Relaxed structures: Fm-3m K2Pt(110) on R-3m KSmS2(0001)

3 cells of K2Pt(110) on 8 of KSmS2(0001), with [001] along [10-10]; the film is strained by +3.5% and −4.9% in the plane and +0.7% along its normal. The learned potential PET-MAD placed the film on the substrate, for up to three pairs of terminations. DFT then relaxed up to 6 Å on each side of the interface, with the rest of the substrate held and the rest of the film rigid, and the same atoms of each slab alone.

The interface (78 K, 27 Pt, 48 S and 24 Sm atoms), relaxed in r2SCAN+rVV10:
177
Lattice="0 7.1262 0 -16.4573 0 0 0 0 57.6" pbc="T T F"
K -14.4 3.595 6.725
K -10.286 3.595 6.725
K -6.172 3.595 6.725
K -2.057 3.595 6.725
S -12.344 2.396 8.534
S -8.229 2.396 8.534
S -4.115 2.396 8.534
S -0.001 2.396 8.534
S -14.401 5.921 8.581
S -10.287 5.921 8.581
S -6.172 5.921 8.581
S -2.058 5.921 8.581
Sm -14.401 1.159 9.973
Sm -10.287 1.159 9.973
Sm -6.173 1.159 9.973
Sm -2.058 1.159 9.973
Sm -12.347 4.771 10.038
Sm -8.233 4.771 10.038
Sm -4.118 4.771 10.038
Sm -0.004 4.771 10.038
S -12.344 0.022 11.458
S -8.23 0.022 11.458
S -4.115 0.022 11.458
S -0.001 0.022 11.458
S -14.401 3.542 11.459
S -10.287 3.542 11.459
S -6.173 3.542 11.459
S -2.058 3.542 11.459
K -12.343 2.375 13.577
K -8.229 2.375 13.577
K -4.114 2.375 13.577
K 0 2.375 13.577
K -14.4 5.938 13.577
K -10.286 5.938 13.577
K -6.171 5.938 13.577
K -2.057 5.938 13.577
S -14.4 1.188 15.702
S -10.286 1.188 15.702
S -6.171 1.188 15.702
S -2.057 1.188 15.702
S -12.343 4.751 15.702
S -8.229 4.751 15.702
S -4.114 4.751 15.702
S 0 4.751 15.702
Sm -12.343 0 17.22
Sm -8.229 0 17.22
Sm -4.114 0 17.22
Sm 0 0 17.22
Sm -14.4 3.563 17.22
Sm -10.286 3.563 17.22
Sm -6.171 3.563 17.22
Sm -2.057 3.563 17.22
S -12.343 2.375 18.738
S -8.229 2.375 18.738
S -4.114 2.375 18.738
S 0 2.375 18.738
S -14.4 5.938 18.738
S -10.286 5.938 18.738
S -6.171 5.938 18.738
S -2.057 5.938 18.738
K -14.4 1.188 20.863
K -10.286 1.188 20.863
K -6.171 1.188 20.863
K -2.057 1.188 20.863
K -12.343 4.751 20.863
K -8.229 4.751 20.863
K -4.114 4.751 20.863
K 0 4.751 20.863
S -14.38 3.576 22.943
S -2.079 3.576 22.943
S -0.001 7.121 22.944
S -10.267 3.559 22.997
S -6.192 3.559 22.998
S -12.323 7.112 22.984
S -8.229 7.108 23.017
S -4.136 7.111 22.985
Sm -12.364 2.37 24.466
Sm -8.229 2.352 24.509
Sm -4.096 2.369 24.467
Sm -0.001 2.386 24.45
Sm -14.43 5.946 24.488
Sm -10.3 5.922 24.515
Sm -6.16 5.922 24.516
Sm -2.029 5.946 24.488
S -14.415 1.226 25.948
S -2.045 1.224 25.948
S -0.001 4.733 25.935
S -10.299 1.168 26.047
S -6.16 1.167 26.048
S -12.377 4.725 26.019
S -8.23 4.718 26.049
S -4.082 4.725 26.019
K -12.571 0.009 27.98
K -3.885 0.004 27.987
K -10.324 3.528 28.059
K -6.135 3.527 28.059
K -14.577 3.572 28.112
K -1.885 3.566 28.106
K -8.233 7.022 28.198
Pt -0.018 5.465 29.869
Pt -10.852 5.766 30.045
Pt -5.636 5.773 30.043
K -2.752 5.642 31.291
K -13.741 5.669 31.287
K -8.245 5.54 31.57
K -0.024 0.538 32.04
Pt -13.719 2.141 32.236
Pt -2.776 2.149 32.237
Pt -8.248 2.19 32.265
K -10.97 0.585 32.377
K -5.521 0.587 32.379
K -0.014 3.71 32.429
K -11.03 3.752 32.382
K -5.469 3.753 32.381
K -13.735 0.376 34.937
K -8.249 0.376 34.937
K -2.764 0.376 34.937
K -13.735 3.967 34.937
K -8.249 3.967 34.937
K -2.764 3.967 34.937
Pt -10.992 5.735 34.937
Pt -5.506 5.735 34.937
Pt -0.02 5.735 34.937
K -10.992 0.404 37.605
K -5.507 0.404 37.605
K -0.021 0.404 37.605
Pt -13.735 2.172 37.604
Pt -8.249 2.172 37.604
Pt -2.763 2.172 37.604
K -10.992 3.939 37.605
K -5.506 3.939 37.605
K -0.021 3.939 37.605
K -13.735 0.376 40.272
K -8.249 0.376 40.272
K -2.764 0.376 40.272
K -13.735 3.967 40.272
K -8.249 3.967 40.272
K -2.764 3.967 40.272
Pt -10.992 5.735 40.272
Pt -5.506 5.735 40.272
Pt -0.02 5.735 40.272
K -10.992 0.404 42.939
K -5.507 0.404 42.939
K -0.021 0.404 42.939
Pt -13.735 2.172 42.939
Pt -8.249 2.172 42.939
Pt -2.763 2.172 42.939
K -10.992 3.939 42.94
K -5.506 3.939 42.94
K -0.021 3.939 42.94
K -13.735 0.376 45.607
K -8.249 0.376 45.607
K -2.764 0.376 45.607
K -13.735 3.967 45.607
K -8.249 3.967 45.607
K -2.764 3.967 45.607
Pt -10.992 5.735 45.607
Pt -5.506 5.735 45.607
Pt -0.02 5.735 45.607
K -10.992 0.412 48.239
K -5.506 0.412 48.239
K -0.021 0.412 48.239
K -10.989 3.93 48.235
K -5.504 3.93 48.235
K -0.018 3.93 48.235
Pt -13.739 2.171 48.324
Pt -8.253 2.171 48.324
Pt -2.767 2.171 48.324
Pt -10.998 5.733 50.797
Pt -5.512 5.733 50.797
Pt -0.026 5.733 50.797
K -13.732 0.299 50.904
K -8.246 0.299 50.904
K -2.761 0.299 50.904
K -13.733 4.049 50.897
K -8.247 4.049 50.897
K -2.761 4.049 50.897

The strained slab of Fm-3m K2Pt(110) alone (54 K and 27 Pt atoms), relaxed in r2SCAN+rVV10:
81
Lattice="0 7.1262 0 -16.4573 0 0 0 0 34.56" pbc="T T F"
K -13.736 0.28 6.648
K -8.251 0.28 6.648
K -2.765 0.28 6.648
K -13.737 4.03 6.658
K -8.251 4.03 6.658
K -2.765 4.03 6.658
Pt -11 5.714 6.756
Pt -5.515 5.714 6.756
Pt -0.029 5.714 6.756
Pt -13.742 2.149 9.229
Pt -8.257 2.149 9.229
Pt -2.771 2.149 9.229
K -10.996 0.391 9.314
K -5.51 0.391 9.314
K -0.024 0.391 9.314
K -10.995 3.909 9.317
K -5.509 3.909 9.317
K -0.023 3.909 9.317
K -13.739 0.354 11.946
K -8.254 0.354 11.946
K -2.768 0.354 11.946
K -13.74 3.945 11.946
K -8.254 3.945 11.946
K -2.768 3.945 11.946
Pt -10.996 5.713 11.946
Pt -5.51 5.713 11.946
Pt -0.025 5.713 11.946
K -10.997 0.381 14.613
K -5.511 0.381 14.613
K -0.025 0.381 14.613
Pt -13.739 2.15 14.613
Pt -8.253 2.15 14.613
Pt -2.768 2.15 14.613
K -10.997 3.917 14.613
K -5.511 3.917 14.613
K -0.025 3.917 14.613
K -13.739 0.354 17.281
K -8.254 0.354 17.281
K -2.768 0.354 17.281
K -13.74 3.945 17.281
K -8.254 3.945 17.281
K -2.768 3.945 17.281
Pt -10.996 5.713 17.28
Pt -5.51 5.713 17.28
Pt -0.025 5.713 17.28
K -10.997 0.381 19.948
K -5.511 0.381 19.948
K -0.025 0.381 19.948
Pt -13.739 2.15 19.948
Pt -8.253 2.15 19.948
Pt -2.768 2.15 19.948
K -10.997 3.917 19.948
K -5.511 3.917 19.948
K -0.025 3.917 19.948
K -13.739 0.354 22.616
K -8.254 0.354 22.616
K -2.768 0.354 22.616
K -13.74 3.945 22.616
K -8.254 3.945 22.616
K -2.768 3.945 22.616
Pt -10.996 5.713 22.615
Pt -5.51 5.713 22.615
Pt -0.025 5.713 22.615
K -10.996 0.39 25.247
K -5.511 0.39 25.247
K -0.025 0.39 25.247
K -10.994 3.908 25.243
K -5.508 3.908 25.243
K -0.022 3.908 25.243
Pt -13.743 2.149 25.332
Pt -8.257 2.149 25.332
Pt -2.771 2.149 25.332
Pt -11.002 5.711 27.806
Pt -5.517 5.711 27.806
Pt -0.031 5.711 27.806
K -13.737 0.277 27.912
K -8.251 0.277 27.912
K -2.765 0.277 27.912
K -13.737 4.027 27.905
K -8.252 4.027 27.905
K -2.766 4.027 27.905
